Relaxed structures from a DFT study of SiF2 adsorbed on Si-terminated C49-TiSi2(021) (axes a < c < b)

They can include metastable forms and reference structures, such as a clean host or a free molecule. Learned potentials proposed many of the starting structures, and made any amorphous part.

A slab (F2Si61Ti30), relaxed in rev-vdW-DF2 with the first 50 atoms held:
93
Lattice="11.7086 0 0 -1.6479 11.592 0 0 0 25" pbc="T T F"
Si 1.822 2.099 6
Si 10.859 4.418 6
Si 8.188 6.736 6
Si 5.517 9.055 6
Si 2.845 11.373 6
Si 8.806 2.053 6.371
Si 6.135 4.371 6.371
Si 3.464 6.689 6.371
Si 0.793 9.008 6.371
Si 9.83 11.326 6.371
Ti 7.108 0.096 7.026
Ti 4.437 2.414 7.026
Ti 1.766 4.732 7.026
Ti -0.906 7.051 7.026
Ti 8.132 9.369 7.026
Ti 11.299 2.226 7.299
Ti 8.627 4.544 7.299
Ti 5.956 6.863 7.299
Ti 3.285 9.181 7.299
Ti 0.614 11.499 7.299
Si 9.6 0.269 7.954
Si 6.929 2.587 7.954
Si 4.258 4.906 7.954
Si 1.586 7.224 7.954
Si -1.085 9.543 7.954
Si 4.876 0.222 8.325
Si 2.205 2.541 8.325
Si -0.466 4.859 8.325
Si 8.571 7.177 8.325
Si 5.9 9.496 8.325
Si 0.732 0.844 9.162
Si 9.77 3.162 9.162
Si 7.098 5.481 9.162
Si 4.427 7.799 9.162
Si 1.756 10.117 9.162
Si 7.717 0.797 9.533
Si 5.045 3.115 9.533
Si 2.374 5.434 9.533
Si -0.297 7.752 9.533
Si 8.74 10.07 9.533
Ti 3.347 1.158 10.188
Ti 0.676 3.477 10.188
Ti 9.713 5.795 10.188
Ti 7.042 8.114 10.188
Ti 4.371 10.432 10.188
Ti 10.209 0.97 10.46
Ti 7.538 3.289 10.46
Ti 4.866 5.607 10.46
Ti 2.195 7.926 10.46
Ti -0.476 10.244 10.46
Si 5.842 1.345 11.133
Si 3.173 3.654 11.136
Si 0.5 5.973 11.135
Si 9.537 8.292 11.135
Si 6.875 10.61 11.134
Si 1.146 1.317 11.514
Si 10.189 3.646 11.513
Si 7.509 5.957 11.514
Si 4.825 8.246 11.489
Si 2.142 10.574 11.489
Si 8.72 1.953 12.312
Si 6.044 4.26 12.323
Si 3.365 6.564 12.323
Si 0.683 8.892 12.323
Si 9.733 11.22 12.323
Si 3.928 1.859 12.821
Si 1.255 4.143 12.815
Si 10.291 6.462 12.815
Si 7.655 8.787 12.821
Si 4.951 11.102 12.751
Ti 11.253 2.176 13.335
Ti 8.585 4.492 13.334
Ti 3.214 9.1 13.274
Ti 5.913 6.813 13.354
Ti 0.571 11.45 13.354
Ti 6.484 2.052 13.588
Ti 3.796 4.365 13.616
Ti 1.123 6.69 13.62
Ti 10.154 9.009 13.616
Ti 7.484 11.345 13.589
Si 4.756 0.036 14.301
Si 5.733 9.35 14.298
Si 2.122 2.446 14.369
Si -0.544 4.769 14.364
Si 8.489 7.082 14.369
Si 8.892 2.151 14.626
Si 6.223 4.464 14.637
Si 3.558 6.795 14.638
Si 0.884 9.115 14.638
Si 9.909 11.425 14.637
Si 4.55 10.633 15.913
F 7.053 0.019 16.868
F 3.755 9.719 16.981

A slab (F2Si61Ti30), relaxed in rev-vdW-DF2 with the first 50 atoms held:
93
Lattice="11.7086 0 0 -1.6479 11.592 0 0 0 25" pbc="T T F"
Si 1.822 2.099 6
Si 10.859 4.418 6
Si 8.188 6.736 6
Si 5.517 9.055 6
Si 2.845 11.373 6
Si 8.806 2.053 6.371
Si 6.135 4.371 6.371
Si 3.464 6.689 6.371
Si 0.793 9.008 6.371
Si 9.83 11.326 6.371
Ti 7.108 0.096 7.026
Ti 4.437 2.414 7.026
Ti 1.766 4.732 7.026
Ti -0.906 7.051 7.026
Ti 8.132 9.369 7.026
Ti 11.299 2.226 7.299
Ti 8.627 4.544 7.299
Ti 5.956 6.863 7.299
Ti 3.285 9.181 7.299
Ti 0.614 11.499 7.299
Si 9.6 0.269 7.954
Si 6.929 2.587 7.954
Si 4.258 4.906 7.954
Si 1.586 7.224 7.954
Si -1.085 9.543 7.954
Si 4.876 0.222 8.325
Si 2.205 2.541 8.325
Si -0.466 4.859 8.325
Si 8.571 7.177 8.325
Si 5.9 9.496 8.325
Si 0.732 0.844 9.162
Si 9.77 3.162 9.162
Si 7.098 5.481 9.162
Si 4.427 7.799 9.162
Si 1.756 10.117 9.162
Si 7.717 0.797 9.533
Si 5.045 3.115 9.533
Si 2.374 5.434 9.533
Si -0.297 7.752 9.533
Si 8.74 10.07 9.533
Ti 3.347 1.158 10.188
Ti 0.676 3.477 10.188
Ti 9.713 5.795 10.188
Ti 7.042 8.114 10.188
Ti 4.371 10.432 10.188
Ti 10.209 0.97 10.46
Ti 7.538 3.289 10.46
Ti 4.866 5.607 10.46
Ti 2.195 7.926 10.46
Ti -0.476 10.244 10.46
Si 5.845 1.337 11.136
Si 3.172 3.654 11.12
Si 0.501 5.975 11.136
Si 9.539 8.29 11.133
Si 6.865 10.611 11.133
Si 1.129 1.3 11.501
Si 10.18 3.639 11.514
Si 7.516 5.958 11.514
Si 4.841 8.28 11.514
Si 2.17 10.591 11.514
Si 8.707 1.945 12.323
Si 6.053 4.261 12.324
Si 3.367 6.593 12.324
Si 0.7 8.895 12.323
Si 9.729 11.21 12.325
Si 3.923 1.831 12.829
Si 1.261 4.141 12.829
Si 10.286 6.462 12.807
Si 7.622 8.782 12.8
Si 4.95 11.094 12.806
Ti 11.236 2.174 13.34
Ti 8.573 4.487 13.35
Ti 5.913 6.813 13.337
Ti 3.236 9.119 13.35
Ti 0.57 11.43 13.34
Ti 6.458 2.045 13.613
Ti 3.813 4.394 13.579
Ti 1.116 6.682 13.613
Ti 10.154 9.002 13.61
Ti 7.484 11.32 13.61
Si 2.021 2.328 14.335
Si 4.807 0.115 14.364
Si -0.562 4.775 14.364
Si 8.49 7.094 14.363
Si 5.828 9.404 14.363
Si 8.883 2.139 14.639
Si 6.206 4.491 14.644
Si 3.573 6.776 14.644
Si 0.867 9.096 14.639
Si 9.905 11.412 14.643
Si 3.253 3.744 15.949
F 4.106 2.814 16.951
F 2.217 4.456 16.957

A slab (F2Si61Ti30), relaxed in rev-vdW-DF2 with the first 50 atoms held:
93
Lattice="11.7086 0 0 -1.6479 11.592 0 0 0 25" pbc="T T F"
Si 1.822 2.099 6
Si 10.859 4.418 6
Si 8.188 6.736 6
Si 5.517 9.055 6
Si 2.845 11.373 6
Si 8.806 2.053 6.371
Si 6.135 4.371 6.371
Si 3.464 6.689 6.371
Si 0.793 9.008 6.371
Si 9.83 11.326 6.371
Ti 7.108 0.096 7.026
Ti 4.437 2.414 7.026
Ti 1.766 4.732 7.026
Ti -0.906 7.051 7.026
Ti 8.132 9.369 7.026
Ti 11.299 2.226 7.299
Ti 8.627 4.544 7.299
Ti 5.956 6.863 7.299
Ti 3.285 9.181 7.299
Ti 0.614 11.499 7.299
Si 9.6 0.269 7.954
Si 6.929 2.587 7.954
Si 4.258 4.906 7.954
Si 1.586 7.224 7.954
Si -1.085 9.543 7.954
Si 4.876 0.222 8.325
Si 2.205 2.541 8.325
Si -0.466 4.859 8.325
Si 8.571 7.177 8.325
Si 5.9 9.496 8.325
Si 0.732 0.844 9.162
Si 9.77 3.162 9.162
Si 7.098 5.481 9.162
Si 4.427 7.799 9.162
Si 1.756 10.117 9.162
Si 7.717 0.797 9.533
Si 5.045 3.115 9.533
Si 2.374 5.434 9.533
Si -0.297 7.752 9.533
Si 8.74 10.07 9.533
Ti 3.347 1.158 10.188
Ti 0.676 3.477 10.188
Ti 9.713 5.795 10.188
Ti 7.042 8.114 10.188
Ti 4.371 10.432 10.188
Ti 10.209 0.97 10.46
Ti 7.538 3.289 10.46
Ti 4.866 5.607 10.46
Ti 2.195 7.926 10.46
Ti -0.476 10.244 10.46
Si 5.842 1.344 11.129
Si 3.174 3.654 11.131
Si 0.499 5.975 11.131
Si 9.546 8.292 11.129
Si 6.865 10.608 11.149
Si 1.152 1.326 11.517
Si 10.188 3.645 11.516
Si 7.522 5.954 11.508
Si 4.831 8.264 11.505
Si 2.165 10.603 11.508
Si 8.715 1.954 12.321
Si 6.044 4.261 12.315
Si 0.696 8.902 12.314
Si 9.745 11.222 12.321
Si 3.392 6.606 12.402
Si 3.922 1.819 12.81
Si 1.258 4.147 12.786
Si 10.286 6.458 12.811
Si 7.651 8.758 12.804
Si 4.922 11.126 12.803
Ti 11.258 2.179 13.338
Ti 8.574 4.49 13.341
Ti 5.943 6.791 13.306
Ti 3.216 9.158 13.305
Ti 0.568 11.439 13.341
Ti 6.453 2.05 13.615
Ti 3.784 4.36 13.589
Ti 1.113 6.678 13.59
Ti 10.159 8.996 13.615
Ti 7.507 11.349 13.595
Si 5.855 9.445 14.284
Si 4.77 0.134 14.363
Si 2.122 2.457 14.352
Si -0.537 4.765 14.352
Si 8.499 7.061 14.363
Si 8.886 2.153 14.636
Si 6.189 4.471 14.632
Si 0.885 9.075 14.632
Si 9.918 11.419 14.637
Si 3.478 6.704 14.782
Si 4.8 8.235 15.962
F 5.832 7.511 16.97
F 3.922 9.16 16.952

A slab (F2Si61Ti30), relaxed in rev-vdW-DF2 with the first 50 atoms held:
93
Lattice="11.7086 0 0 -1.6479 11.592 0 0 0 25" pbc="T T F"
Si 1.822 2.099 6
Si 10.859 4.418 6
Si 8.188 6.736 6
Si 5.517 9.055 6
Si 2.845 11.373 6
Si 8.806 2.053 6.371
Si 6.135 4.371 6.371
Si 3.464 6.689 6.371
Si 0.793 9.008 6.371
Si 9.83 11.326 6.371
Ti 7.108 0.096 7.026
Ti 4.437 2.414 7.026
Ti 1.766 4.732 7.026
Ti -0.906 7.051 7.026
Ti 8.132 9.369 7.026
Ti 11.299 2.226 7.299
Ti 8.627 4.544 7.299
Ti 5.956 6.863 7.299
Ti 3.285 9.181 7.299
Ti 0.614 11.499 7.299
Si 9.6 0.269 7.954
Si 6.929 2.587 7.954
Si 4.258 4.906 7.954
Si 1.586 7.224 7.954
Si -1.085 9.543 7.954
Si 4.876 0.222 8.325
Si 2.205 2.541 8.325
Si -0.466 4.859 8.325
Si 8.571 7.177 8.325
Si 5.9 9.496 8.325
Si 0.732 0.844 9.162
Si 9.77 3.162 9.162
Si 7.098 5.481 9.162
Si 4.427 7.799 9.162
Si 1.756 10.117 9.162
Si 7.717 0.797 9.533
Si 5.045 3.115 9.533
Si 2.374 5.434 9.533
Si -0.297 7.752 9.533
Si 8.74 10.07 9.533
Ti 3.347 1.158 10.188
Ti 0.676 3.477 10.188
Ti 9.713 5.795 10.188
Ti 7.042 8.114 10.188
Ti 4.371 10.432 10.188
Ti 10.209 0.97 10.46
Ti 7.538 3.289 10.46
Ti 4.866 5.607 10.46
Ti 2.195 7.926 10.46
Ti -0.476 10.244 10.46
Si 5.841 1.337 11.133
Si 3.167 3.652 11.132
Si 0.511 5.967 11.127
Si 9.531 8.294 11.134
Si 6.868 10.611 11.134
Si 1.149 1.324 11.516
Si 10.188 3.644 11.515
Si 7.51 5.966 11.526
Si 4.848 8.277 11.519
Si 2.179 10.599 11.518
Si 8.715 1.954 12.325
Si 3.381 6.58 12.309
Si 0.71 8.906 12.327
Si 9.736 11.222 12.321
Si 6.059 4.309 12.415
Si 3.924 1.819 12.795
Si 1.245 4.139 12.816
Si 10.333 6.463 12.755
Si 7.618 8.806 12.807
Si 4.952 11.1 12.791
Ti 11.248 2.167 13.336
Ti 8.608 4.505 13.343
Ti 3.248 9.125 13.344
Ti 0.562 11.444 13.335
Ti 5.929 6.84 13.43
Ti 6.453 2.039 13.596
Ti 3.771 4.347 13.57
Ti 1.136 6.685 13.609
Ti 10.165 9.008 13.605
Ti 7.479 11.331 13.623
Si 2.118 2.437 14.349
Si 8.554 7.084 14.296
Si 4.806 0.115 14.35
Si -0.567 4.784 14.354
Si 5.796 9.432 14.38
Si 8.878 2.151 14.643
Si 3.544 6.75 14.626
Si 0.882 9.099 14.642
Si 9.909 11.416 14.635
Si 6.201 4.349 14.789
Si 6.276 6.481 15.944
F 5.086 6.604 17.044
F 7.532 6.557 16.966

A slab (F2Si61Ti30), relaxed in rev-vdW-DF2 with the first 50 atoms held:
93
Lattice="11.7086 0 0 -1.6479 11.592 0 0 0 25" pbc="T T F"
Si 1.822 2.099 6
Si 10.859 4.418 6
Si 8.188 6.736 6
Si 5.517 9.055 6
Si 2.845 11.373 6
Si 8.806 2.053 6.371
Si 6.135 4.371 6.371
Si 3.464 6.689 6.371
Si 0.793 9.008 6.371
Si 9.83 11.326 6.371
Ti 7.108 0.096 7.026
Ti 4.437 2.414 7.026
Ti 1.766 4.732 7.026
Ti -0.906 7.051 7.026
Ti 8.132 9.369 7.026
Ti 11.299 2.226 7.299
Ti 8.627 4.544 7.299
Ti 5.956 6.863 7.299
Ti 3.285 9.181 7.299
Ti 0.614 11.499 7.299
Si 9.6 0.269 7.954
Si 6.929 2.587 7.954
Si 4.258 4.906 7.954
Si 1.586 7.224 7.954
Si -1.085 9.543 7.954
Si 4.876 0.222 8.325
Si 2.205 2.541 8.325
Si -0.466 4.859 8.325
Si 8.571 7.177 8.325
Si 5.9 9.496 8.325
Si 0.732 0.844 9.162
Si 9.77 3.162 9.162
Si 7.098 5.481 9.162
Si 4.427 7.799 9.162
Si 1.756 10.117 9.162
Si 7.717 0.797 9.533
Si 5.045 3.115 9.533
Si 2.374 5.434 9.533
Si -0.297 7.752 9.533
Si 8.74 10.07 9.533
Ti 3.347 1.158 10.188
Ti 0.676 3.477 10.188
Ti 9.713 5.795 10.188
Ti 7.042 8.114 10.188
Ti 4.371 10.432 10.188
Ti 10.209 0.97 10.46
Ti 7.538 3.289 10.46
Ti 4.866 5.607 10.46
Ti 2.195 7.926 10.46
Ti -0.476 10.244 10.46
Si 5.851 1.349 11.129
Si 3.17 3.655 11.131
Si 0.498 5.97 11.14
Si 9.538 8.289 11.131
Si 6.877 10.619 11.128
Si 1.158 1.294 11.493
Si 10.164 3.616 11.491
Si 7.484 5.965 11.493
Si 4.817 8.238 11.487
Si 2.135 10.565 11.487
Si 6.029 4.247 12.312
Si 3.357 6.56 12.324
Si 0.68 8.883 12.324
Si 9.722 11.204 12.311
Si 8.784 2.027 12.566
Si 4.941 11.091 12.694
Si 3.937 1.858 12.789
Si 1.269 4.14 12.799
Si 10.287 6.476 12.799
Si 7.652 8.796 12.79
Ti 11.365 2.149 13.316
Ti 8.542 4.599 13.316
Ti 3.211 9.095 13.29
Ti 5.91 6.804 13.367
Ti 0.56 11.446 13.365
Ti 6.447 2.034 13.582
Ti 3.802 4.366 13.606
Ti 1.114 6.679 13.619
Ti 10.154 9.016 13.606
Ti 7.475 11.306 13.577
Si 4.713 0.021 14.266
Si 2.16 2.446 14.35
Si 5.724 9.315 14.269
Si -0.532 4.783 14.415
Si 8.483 7.12 14.35
Si 6.231 4.431 14.624
Si 3.544 6.78 14.639
Si 0.872 9.1 14.639
Si 9.875 11.429 14.624
Si 9.632 3.004 14.982
F 7.682 0.8 15.493
Si 4.93 11.088 15.584
F 4.808 10.943 17.178
